Relaxed point defects in Ti2Ge2N (P63/mmc)

Each is one defect in a periodic cell, named by the atoms that it adds and removes. Nearby atoms may have rearranged, and its site needn't be the most stable one. Unless it was free, the lattice is the bulk crystal's, which may come from another functional.

One Ge vacancy (Ge35N18Ti36), relaxed in r2SCAN:
89
Lattice="-9.1037 0 0 4.5518 -7.884 0 0 0 17.4718" pbc="T T T"
N -3.033 -5.255 0.018
N 3.033 -5.255 0.018
N 0 -0.002 0.018
Ti -4.552 -6.132 1.198
Ti -1.514 -6.132 1.178
Ti 1.514 -6.132 1.178
Ti -6.071 -3.501 1.178
Ti -3.033 -3.501 1.178
Ti 0 -3.504 1.165
Ti -7.585 -0.879 1.178
Ti -4.552 -0.876 1.156
Ti -1.519 -0.879 1.178
Ge -3.026 -7.013 3.16
Ge 0 -7.011 3.155
Ge 3.026 -7.013 3.16
Ge -4.552 -4.37 3.16
Ge -1.512 -4.377 3.155
Ge 1.512 -4.377 3.155
Ge -6.067 -1.751 3.155
Ge -3.037 -1.751 3.155
Ge 0 -1.758 3.155
Ge -3.036 -7.007 5.575
Ge 0 -7.017 5.578
Ge 3.036 -7.007 5.575
Ge -4.552 -4.382 5.575
Ge -1.506 -4.373 5.578
Ge 1.506 -4.373 5.578
Ge 0 -1.765 5.578
Ge -6.061 -1.747 5.578
Ge -3.043 -1.747 5.578
Ti -4.552 -6.132 7.532
Ti -1.509 -6.129 7.564
Ti 1.509 -6.129 7.564
Ti -6.076 -3.499 7.564
Ti -3.028 -3.499 7.564
Ti 0 -3.504 7.581
Ti -7.585 -0.884 7.564
Ti -4.552 -0.876 7.574
Ti -1.518 -0.884 7.564
N -3.023 -5.25 8.708
N 3.023 -5.25 8.708
N 0 -0.013 8.708
N -1.531 -7.876 8.756
N 1.531 -7.876 8.756
N 0 -5.252 8.756
N -4.552 -2.644 8.756
N -1.514 -2.63 8.756
N 1.514 -2.63 8.756
Ti -3.06 -6.993 9.837
Ti 3.06 -6.993 9.837
Ti -4.552 -4.409 9.837
Ti 0 -6.996 9.908
Ti -1.535 -4.39 9.932
Ti 1.535 -4.39 9.932
Ti -6.08 -1.758 9.908
Ti -3.024 -1.758 9.908
Ti 0 -1.732 9.932
Ge -1.693 -6.171 11.887
Ge 1.693 -6.171 11.887
Ge -5.948 -3.637 11.887
Ge -3.156 -3.637 11.887
Ge 0 -3.504 11.891
Ge -4.552 -0.876 11.879
Ge -7.641 -0.705 11.887
Ge -1.463 -0.705 11.887
Ge -4.552 -6.132 14.176
Ge -1.57 -6.144 14.315
Ge 1.57 -6.144 14.315
Ge -6.033 -3.543 14.315
Ge -3.071 -3.543 14.315
Ge 0 -3.504 14.309
Ge -4.552 -0.876 14.307
Ge -7.602 -0.825 14.315
Ge -1.501 -0.825 14.315
Ti -3.047 -7.001 16.34
Ti 0 -7.002 16.299
Ti 3.047 -7.001 16.34
Ti -4.552 -4.394 16.34
Ti -1.527 -4.386 16.297
Ti 1.527 -4.386 16.297
Ti -6.074 -1.755 16.299
Ti -3.029 -1.755 16.299
Ti 0 -1.741 16.297
N 0 -5.256 17.467
N -4.552 -2.625 17.47
N -1.517 -2.628 17.467
N 1.517 -2.628 17.467
N -6.066 -0.002 17.47
N -3.037 -0.002 17.47
